Relaxed structures from a DFT study of these cases:
- an antiparallel bilayer of ZrSe2 in AbC AcB stacking; at -4% biaxial strain, sites lettered from the bottom, anions in capitals
- an antiparallel bilayer of ZrSe2 midway between AbC AcB and AbC BaC stacking; at -4% biaxial strain, sites lettered from the bottom, anions in capitals
- an antiparallel bilayer of ZrSe2 in AbC CbA stacking; at -4% biaxial strain, sites lettered from the bottom, anions in capitals
- an antiparallel bilayer of ZrSe2 sliding from AbC AcB to AbC BaC stacking; at -4% biaxial strain, sites lettered from the bottom, anions in capitals
- an antiparallel bilayer of ZrSe2 with its upper layer shifted 1/6 of the cell's long diagonal from AbC CbA stacking; at -4% biaxial strain, sites lettered from the bottom, anions in capitals
- an antiparallel bilayer of ZrSe2 with its upper layer shifted 5/12 of the cell's long diagonal from AbC CbA stacking; at -4% biaxial strain, sites lettered from the bottom, anions in capitals

They can include metastable forms, forms that only their symmetry keeps from distorting, and reference structures, such as a clean host or a free molecule. Many lattices were held, and may come from another functional.

A free-standing sheet (2 Se and 1 Zr atoms), relaxed in r2SCAN+rVV10:
3
Lattice="3.1521 -1.8199 0 3.1521 1.8199 0 0 0 18" pbc="T T F"
Se 0 0 7.366
Zr 2.101 0 9
Se 4.203 0 10.634

A free-standing sheet (4 Se and 2 Zr atoms), relaxed in r2SCAN+rVV10:
6
Lattice="3.1521 -1.8199 0 3.1521 1.8199 0 0 0 24" pbc="T T F"
Se 0 0 6.904
Zr 2.101 0 8.539
Se 4.203 0 10.173
Se 4.203 0 13.827
Zr 2.101 0 15.461
Se 0 0 17.096

A free-standing sheet (4 Se and 2 Zr atoms), relaxed in r2SCAN+rVV10 with the layers' lateral shift held:
6
Lattice="3.1521 -1.8199 0 3.1521 1.8199 0 0 0 24" pbc="T T F"
Se 0.001 0 7.023
Zr 2.105 0 8.658
Se 4.198 0 10.291
Se 5.258 0 13.708
Zr 3.149 0 15.342
Se 1.05 0 16.977

A free-standing sheet (4 Se and 2 Zr atoms), relaxed in r2SCAN+rVV10:
6
Lattice="3.1521 -1.8199 0 3.1521 1.8199 0 0 0 24" pbc="T T F"
Se 0 0 7.15
Zr 2.101 0 8.786
Se 4.203 0 10.421
Se 0 0 13.579
Zr 4.203 0 15.215
Se 2.101 0 16.849

A free-standing sheet (4 Se and 2 Zr atoms), relaxed in r2SCAN+rVV10 with the layers' lateral shift held:
6
Lattice="3.1521 -1.8199 0 3.1521 1.8199 0 0 0 24" pbc="T T F"
Se 6.303 0 7.13
Zr 2.101 0 8.766
Se 4.204 0 10.401
Se 0.524 0 13.599
Zr 4.729 0 15.235
Se 2.628 0 16.869

A free-standing sheet (4 Se and 2 Zr atoms), relaxed in r2SCAN+rVV10 with the layers' lateral shift held:
6
Lattice="3.1521 -1.8199 0 3.1521 1.8199 0 0 0 24" pbc="T T F"
Se 0 0 7.117
Zr 2.101 0 8.753
Se 4.203 0 10.387
Se 1.051 0 13.613
Zr 5.254 0 15.247
Se 3.152 0 16.883

A free-standing sheet (2 Se and 1 Zr atoms), relaxed in r2SCAN+rVV10:
3
Lattice="3.1301 -1.8199 0 3.1301 1.8199 0 0 0 18" pbc="T T F"
Se 6.256 0 7.36
Zr 2.087 0 9
Se 4.177 0 10.64

A free-standing sheet (2 Se and 1 Zr atoms), relaxed in r2SCAN+rVV10:
3
Lattice="3.1742 -1.8199 0 3.1742 1.8199 0 0 0 18" pbc="T T F"
Se 0.004 0 7.371
Zr 2.116 0 9
Se 4.229 0 10.629

A free-standing sheet (2 Se and 1 Zr atoms), relaxed in rev-vdW-DF2:
3
Lattice="3.133 -1.8088 0 3.133 1.8088 0 0 0 18" pbc="T T F"
Se 0 0 7.34
Zr 2.089 0 9
Se 4.177 0 10.66

A free-standing sheet (4 Se and 2 Zr atoms), relaxed in rev-vdW-DF2:
6
Lattice="3.133 -1.8088 0 3.133 1.8088 0 0 0 24" pbc="T T F"
Se 0 0 6.92
Zr 2.089 0 8.583
Se 4.177 0 10.241
Se 4.177 0 13.759
Zr 2.089 0 15.417
Se 0 0 17.08

A free-standing sheet (4 Se and 2 Zr atoms), relaxed in rev-vdW-DF2 with the layers' lateral shift held:
6
Lattice="3.133 -1.8088 0 3.133 1.8088 0 0 0 24" pbc="T T F"
Se 0.002 0 7.024
Zr 2.089 0 8.686
Se 4.174 0 10.345
Se 5.224 0 13.654
Zr 3.133 0 15.314
Se 1.042 0 16.976

A free-standing sheet (4 Se and 2 Zr atoms), relaxed in rev-vdW-DF2:
6
Lattice="3.133 -1.8088 0 3.133 1.8088 0 0 0 24" pbc="T T F"
Se 0 0 7.15
Zr 2.089 0 8.813
Se 4.177 0 10.472
Se 0 0 13.525
Zr 4.177 0 15.19
Se 2.089 0 16.85

A free-standing sheet (4 Se and 2 Zr atoms), relaxed in rev-vdW-DF2 with the layers' lateral shift held:
6
Lattice="3.133 -1.8088 0 3.133 1.8088 0 0 0 24" pbc="T T F"
Se 0 0 7.13
Zr 2.088 0 8.793
Se 4.179 0 10.453
Se 0.521 0 13.546
Zr 4.699 0 15.209
Se 2.612 0 16.87

A free-standing sheet (4 Se and 2 Zr atoms), relaxed in rev-vdW-DF2 with the layers' lateral shift held:
6
Lattice="3.133 -1.8088 0 3.133 1.8088 0 0 0 24" pbc="T T F"
Se 0.001 0 7.114
Zr 2.088 0 8.776
Se 4.177 0 10.438
Se 1.044 0 13.562
Zr 5.221 0 15.224
Se 3.134 0 16.886

A free-standing sheet (2 Se and 1 Zr atoms), relaxed in rev-vdW-DF2:
3
Lattice="3.1111 -1.8088 0 3.1111 1.8088 0 0 0 18" pbc="T T F"
Se 6.217 0 7.334
Zr 2.074 0 9
Se 4.153 0 10.666

A free-standing sheet (2 Se and 1 Zr atoms), relaxed in rev-vdW-DF2:
3
Lattice="3.1549 -1.8088 0 3.1549 1.8088 0 0 0 18" pbc="T T F"
Se 0.005 0 7.346
Zr 2.103 0 9
Se 4.202 0 10.654

A free-standing sheet (2 Se and 1 Zr atoms), relaxed in optB86b-vdW:
3
Lattice="3.1286 -1.8063 0 3.1286 1.8063 0 0 0 18" pbc="T T F"
Se 0 0 7.338
Zr 2.086 0 9
Se 4.171 0 10.662

A free-standing sheet (4 Se and 2 Zr atoms), relaxed in optB86b-vdW:
6
Lattice="3.1286 -1.8063 0 3.1286 1.8063 0 0 0 24" pbc="T T F"
Se 0 0 6.914
Zr 2.086 0 8.578
Se 4.171 0 10.239
Se 4.171 0 13.761
Zr 2.086 0 15.422
Se 0 0 17.086

A free-standing sheet (4 Se and 2 Zr atoms), relaxed in optB86b-vdW with the layers' lateral shift held:
6
Lattice="3.1286 -1.8063 0 3.1286 1.8063 0 0 0 24" pbc="T T F"
Se 0.002 0 7.016
Zr 2.086 0 8.681
Se 4.168 0 10.342
Se 5.217 0 13.657
Zr 3.128 0 15.319
Se 1.04 0 16.984

A free-standing sheet (4 Se and 2 Zr atoms), relaxed in optB86b-vdW:
6
Lattice="3.1286 -1.8063 0 3.1286 1.8063 0 0 0 24" pbc="T T F"
Se 0 0 7.141
Zr 2.086 0 8.807
Se 4.171 0 10.469
Se 0 0 13.529
Zr 4.171 0 15.196
Se 2.086 0 16.858

A free-standing sheet (4 Se and 2 Zr atoms), relaxed in optB86b-vdW with the layers' lateral shift held:
6
Lattice="3.1286 -1.8063 0 3.1286 1.8063 0 0 0 24" pbc="T T F"
Se -0.001 0 7.121
Zr 2.085 0 8.786
Se 4.173 0 10.448
Se 0.52 0 13.551
Zr 4.693 0 15.216
Se 2.608 0 16.879

A free-standing sheet (4 Se and 2 Zr atoms), relaxed in optB86b-vdW with the layers' lateral shift held:
6
Lattice="3.1286 -1.8063 0 3.1286 1.8063 0 0 0 24" pbc="T T F"
Se 0.001 0 7.105
Zr 2.085 0 8.769
Se 4.171 0 10.432
Se 1.043 0 13.568
Zr 5.214 0 15.231
Se 3.13 0 16.895

A free-standing sheet (2 Se and 1 Zr atoms), relaxed in optB86b-vdW:
3
Lattice="3.1067 -1.8063 0 3.1067 1.8063 0 0 0 18" pbc="T T F"
Se 6.208 0 7.332
Zr 2.071 0 9
Se 4.147 0 10.668

A free-standing sheet (2 Se and 1 Zr atoms), relaxed in optB86b-vdW:
3
Lattice="3.1505 -1.8063 0 3.1505 1.8063 0 0 0 18" pbc="T T F"
Se 0.005 0 7.343
Zr 2.1 0 9
Se 4.196 0 10.657

A free-standing sheet (2 Se and 1 Zr atoms), relaxed in LDA:
3
Lattice="3.0839 -1.7805 0 3.0839 1.7805 0 0 0 18" pbc="T T F"
Se 0 0 7.354
Zr 2.056 0 9
Se 4.112 0 10.646

A free-standing sheet (4 Se and 2 Zr atoms), relaxed in LDA:
6
Lattice="3.0839 -1.7805 0 3.0839 1.7805 0 0 0 24" pbc="T T F"
Se 0 0 7.022
Zr 2.056 0 8.676
Se 4.112 0 10.322
Se 4.112 0 13.678
Zr 2.056 0 15.324
Se 0 0 16.978

A free-standing sheet (4 Se and 2 Zr atoms), relaxed in LDA with the layers' lateral shift held:
6
Lattice="3.0839 -1.7805 0 3.0839 1.7805 0 0 0 24" pbc="T T F"
Se 0.002 0 7.119
Zr 2.054 0 8.772
Se 4.111 0 10.42
Se 5.14 0 13.579
Zr 3.086 0 15.229
Se 1.025 0 16.881

A free-standing sheet (4 Se and 2 Zr atoms), relaxed in LDA:
6
Lattice="3.0839 -1.7805 0 3.0839 1.7805 0 0 0 24" pbc="T T F"
Se 0 0 7.247
Zr 2.056 0 8.9
Se 4.112 0 10.551
Se 0 0 13.446
Zr 4.112 0 15.104
Se 2.056 0 16.752

A free-standing sheet (4 Se and 2 Zr atoms), relaxed in LDA with the layers' lateral shift held:
6
Lattice="3.0839 -1.7805 0 3.0839 1.7805 0 0 0 24" pbc="T T F"
Se 0 0 7.229
Zr 2.055 0 8.881
Se 4.113 0 10.531
Se 0.513 0 13.467
Zr 4.625 0 15.122
Se 2.572 0 16.77

A free-standing sheet (4 Se and 2 Zr atoms), relaxed in LDA with the layers' lateral shift held:
6
Lattice="3.0839 -1.7805 0 3.0839 1.7805 0 0 0 24" pbc="T T F"
Se 0.001 0 7.215
Zr 2.055 0 8.864
Se 4.112 0 10.516
Se 1.028 0 13.484
Zr 5.138 0 15.136
Se 3.085 0 16.785

A free-standing sheet (2 Se and 1 Zr atoms), relaxed in LDA:
3
Lattice="3.0623 -1.7805 0 3.0623 1.7805 0 0 0 18" pbc="T T F"
Se 6.119 0 7.345
Zr 2.042 0 9
Se 4.088 0 10.655

A free-standing sheet (2 Se and 1 Zr atoms), relaxed in LDA:
3
Lattice="3.1055 -1.7805 0 3.1055 1.7805 0 0 0 18" pbc="T T F"
Se 0.005 0 7.36
Zr 2.07 0 9
Se 4.136 0 10.64

A free-standing sheet (4 Se and 2 Zr atoms), relaxed in r2SCAN+rVV10 with the layers' lateral shift held:
6
Lattice="3.1521 -1.8199 0 3.1521 1.8199 0 0 0 24" pbc="T T F"
Se 3.152 1.818 7.075
Zr 2.101 -0.002 8.71
Se 4.203 0.004 10.345
Se 1.051 0.451 13.655
Zr 5.254 0.457 15.29
Se 3.152 0.457 16.925
